Relaxed structures from a DFT study of LiNbO3 (R3c); LiNbO3-type structure, in tension along [10-1-1]

They can include metastable forms, forms that only their symmetry keeps from distorting, and reference structures, such as a clean host or a free molecule. Many lattices were held, and may come from another functional.

The crystal (LiNbO3), relaxed in r2SCAN with its tensile strain held at 1% and its other strains free:
{"group": "Cc", "cell": {"a": 8.917, "b": 5.12, "c": 5.488, "beta": 122.06}, "sites": [["Li", "4a", 0.4671, 0.2489, 0.1525], ["Nb", "4a", 0.2481, 0.2484, 0.5004], ["O", "4a", 0.0163, 0.1227, 0.3102], ["O", "4a", 0.2103, 0.4284, 0.8121], ["O", "4a", 0.3372, 0.055, 0.3118]]}

The crystal (LiNbO3), relaxed in r2SCAN with its tensile strain held at 2.5% and its other strains free:
{"group": "Cc", "cell": {"a": 8.957, "b": 5.101, "c": 5.473, "beta": 121.21}, "sites": [["Li", "4a", 0.4662, 0.2471, 0.1512], ["Nb", "4a", 0.2454, 0.2461, 0.5003], ["O", "4a", 0.018, 0.1229, 0.3099], ["O", "4a", 0.2118, 0.4281, 0.8134], ["O", "4a", 0.3376, 0.0541, 0.3122]]}

The crystal (LiNbO3), relaxed in r2SCAN with its tensile strain held at 5% and its other strains free:
{"group": "Cc", "cell": {"a": 9.033, "b": 5.072, "c": 5.452, "beta": 119.85}, "sites": [["Li", "4a", 0.4651, 0.2464, 0.1496], ["Nb", "4a", 0.2415, 0.2428, 0.4999], ["O", "4a", 0.021, 0.1226, 0.3117], ["O", "4a", 0.2136, 0.4283, 0.8144], ["O", "4a", 0.3378, 0.0532, 0.3114]]}

The crystal (LiNbO3), relaxed in r2SCAN with its tensile strain held at 7.5% and its other strains free:
{"group": "Cc", "cell": {"a": 9.13, "b": 5.052, "c": 5.433, "beta": 118.6}, "sites": [["Li", "4a", 0.4612, 0.2485, 0.1429], ["Nb", "4a", 0.2388, 0.2396, 0.5005], ["O", "4a", 0.0245, 0.122, 0.3165], ["O", "4a", 0.217, 0.429, 0.817], ["O", "4a", 0.3376, 0.0527, 0.3101]]}

The crystal (LiNbO3), relaxed in r2SCAN with its tensile strain held at 12.5% and its other strains free:
{"group": "Cc", "cell": {"a": 9.387, "b": 5.048, "c": 5.385, "beta": 116.36}, "sites": [["Li", "4a", 0.4468, 0.2618, 0.1259], ["Nb", "4a", 0.2353, 0.2338, 0.5026], ["O", "4a", 0.0323, 0.1237, 0.3288], ["O", "4a", 0.2295, 0.4337, 0.8247], ["O", "4a", 0.3351, 0.0514, 0.305]]}

The crystal (LiNbO3), relaxed in r2SCAN with its tensile strain held at 11.25% and its other strains free:
{"group": "Cc", "cell": {"a": 9.31, "b": 5.041, "c": 5.399, "beta": 116.87}, "sites": [["Li", "4a", 0.4519, 0.2559, 0.1314], ["Nb", "4a", 0.2359, 0.2353, 0.5017], ["O", "4a", 0.0302, 0.1225, 0.3252], ["O", "4a", 0.225, 0.4319, 0.8219], ["O", "4a", 0.3361, 0.0517, 0.3068]]}

The crystal (LiNbO3), relaxed in r2SCAN with its tensile strain held at 10% and its other strains free:
{"group": "Cc", "cell": {"a": 9.246, "b": 5.045, "c": 5.41, "beta": 117.42}, "sites": [["Li", "4a", 0.4543, 0.2541, 0.1344], ["Nb", "4a", 0.2369, 0.2366, 0.5014], ["O", "4a", 0.0284, 0.1224, 0.3223], ["O", "4a", 0.2227, 0.4308, 0.8208], ["O", "4a", 0.3368, 0.0522, 0.3081]]}

The crystal (LiNbO3), relaxed in r2SCAN with its tensile strain held at 8.75% and its other strains free:
{"group": "Cc", "cell": {"a": 9.185, "b": 5.046, "c": 5.423, "beta": 118.0}, "sites": [["Li", "4a", 0.4586, 0.2504, 0.1403], ["Nb", "4a", 0.2377, 0.2381, 0.5006], ["O", "4a", 0.0264, 0.1219, 0.3189], ["O", "4a", 0.2192, 0.4298, 0.8181], ["O", "4a", 0.3372, 0.0525, 0.3091]]}

The crystal (LiNbO3), relaxed in PBEsol with its tensile strain held at 1% and its other strains free:
{"group": "Cc", "cell": {"a": 8.914, "b": 5.121, "c": 5.471, "beta": 122.16}, "sites": [["Li", "4a", 0.4678, 0.2492, 0.1543], ["Nb", "4a", 0.2489, 0.2484, 0.5026], ["O", "4a", 0.0155, 0.1252, 0.3088], ["O", "4a", 0.2111, 0.429, 0.8111], ["O", "4a", 0.3358, 0.0541, 0.3101]]}

The crystal (LiNbO3), relaxed in PBEsol with its tensile strain held at 2.5% and its other strains free:
{"group": "Cc", "cell": {"a": 8.951, "b": 5.099, "c": 5.458, "beta": 121.3}, "sites": [["Li", "4a", 0.467, 0.2481, 0.153], ["Nb", "4a", 0.2461, 0.2461, 0.5027], ["O", "4a", 0.017, 0.1257, 0.3082], ["O", "4a", 0.2127, 0.4285, 0.8129], ["O", "4a", 0.3362, 0.0536, 0.3102]]}

The crystal (LiNbO3), relaxed in PBEsol with its tensile strain held at 5% and its other strains free:
{"group": "Cc", "cell": {"a": 9.024, "b": 5.07, "c": 5.439, "beta": 119.94}, "sites": [["Li", "4a", 0.4649, 0.2474, 0.1495], ["Nb", "4a", 0.2423, 0.2427, 0.5024], ["O", "4a", 0.02, 0.1258, 0.3103], ["O", "4a", 0.2151, 0.4287, 0.8149], ["O", "4a", 0.3367, 0.053, 0.3099]]}

The crystal (LiNbO3), relaxed in PBEsol with its tensile strain held at 7.5% and its other strains free:
{"group": "Cc", "cell": {"a": 9.117, "b": 5.047, "c": 5.42, "beta": 118.67}, "sites": [["Li", "4a", 0.4616, 0.2486, 0.1436], ["Nb", "4a", 0.2394, 0.2396, 0.5025], ["O", "4a", 0.0234, 0.1253, 0.3149], ["O", "4a", 0.218, 0.4292, 0.8173], ["O", "4a", 0.3366, 0.0527, 0.3087]]}

The crystal (LiNbO3), relaxed in PBEsol with its tensile strain held at 10% and its other strains free:
{"group": "Cc", "cell": {"a": 9.239, "b": 5.042, "c": 5.395, "beta": 117.51}, "sites": [["Li", "4a", 0.4543, 0.2556, 0.1347], ["Nb", "4a", 0.2373, 0.2364, 0.5036], ["O", "4a", 0.0273, 0.126, 0.3208], ["O", "4a", 0.2244, 0.4315, 0.8215], ["O", "4a", 0.3357, 0.0522, 0.3065]]}

The crystal (LiNbO3), relaxed in PBEsol with its tensile strain held at 8.75% and its other strains free:
{"group": "Cc", "cell": {"a": 9.174, "b": 5.042, "c": 5.407, "beta": 118.07}, "sites": [["Li", "4a", 0.4584, 0.2519, 0.1399], ["Nb", "4a", 0.2382, 0.238, 0.5029], ["O", "4a", 0.0253, 0.1254, 0.3176], ["O", "4a", 0.2209, 0.4302, 0.8192], ["O", "4a", 0.3362, 0.0527, 0.3074]]}

The crystal (LiNbO3), relaxed in PBEsol with its tensile strain held at 12.5% and its other strains free:
{"group": "Cc", "cell": {"a": 9.373, "b": 5.045, "c": 5.367, "beta": 116.42}, "sites": [["Li", "4a", 0.4468, 0.2637, 0.1265], ["Nb", "4a", 0.2358, 0.2336, 0.5047], ["O", "4a", 0.0312, 0.1273, 0.3278], ["O", "4a", 0.2311, 0.434, 0.8255], ["O", "4a", 0.334, 0.0528, 0.3024]]}

The crystal (LiNbO3), relaxed in RPBE with its tensile strain held at 1% and its other strains free:
{"group": "Cc", "cell": {"a": 9.127, "b": 5.232, "c": 5.596, "beta": 122.08}, "sites": [["Li", "4a", 0.4665, 0.2483, 0.1522], ["Nb", "4a", 0.2464, 0.248, 0.4963], ["O", "4a", 0.019, 0.1291, 0.3119], ["O", "4a", 0.2137, 0.435, 0.8127], ["O", "4a", 0.3334, 0.053, 0.3139]]}

The crystal (LiNbO3), relaxed in RPBE with its tensile strain held at 2.5% and its other strains free:
{"group": "Cc", "cell": {"a": 9.183, "b": 5.21, "c": 5.57, "beta": 121.24}, "sites": [["Li", "4a", 0.4648, 0.2462, 0.151], ["Nb", "4a", 0.2433, 0.2454, 0.4963], ["O", "4a", 0.0213, 0.1276, 0.3121], ["O", "4a", 0.2151, 0.4353, 0.8127], ["O", "4a", 0.3344, 0.0511, 0.3149]]}

The crystal (LiNbO3), relaxed in RPBE with its tensile strain held at 5% and its other strains free:
{"group": "Cc", "cell": {"a": 9.291, "b": 5.184, "c": 5.537, "beta": 119.96}, "sites": [["Li", "4a", 0.4602, 0.2467, 0.1455], ["Nb", "4a", 0.2398, 0.2416, 0.4971], ["O", "4a", 0.0254, 0.1256, 0.3154], ["O", "4a", 0.2186, 0.4365, 0.8137], ["O", "4a", 0.335, 0.0489, 0.3152]]}

The crystal (LiNbO3), relaxed in RPBE with its tensile strain held at 7.5% and its other strains free:
{"group": "Cc", "cell": {"a": 9.428, "b": 5.181, "c": 5.504, "beta": 118.82}, "sites": [["Li", "4a", 0.4509, 0.2533, 0.1354], ["Nb", "4a", 0.2379, 0.2382, 0.4992], ["O", "4a", 0.0298, 0.1269, 0.321], ["O", "4a", 0.226, 0.439, 0.8179], ["O", "4a", 0.3344, 0.0472, 0.3134]]}

The crystal (LiNbO3), relaxed in RPBE with its tensile strain held at 6.25% and its other strains free:
{"group": "Cc", "cell": {"a": 9.354, "b": 5.179, "c": 5.52, "beta": 119.36}, "sites": [["Li", "4a", 0.4562, 0.2493, 0.1412], ["Nb", "4a", 0.2387, 0.2399, 0.498], ["O", "4a", 0.0275, 0.1258, 0.3179], ["O", "4a", 0.2218, 0.4375, 0.8156], ["O", "4a", 0.3348, 0.0481, 0.3143]]}
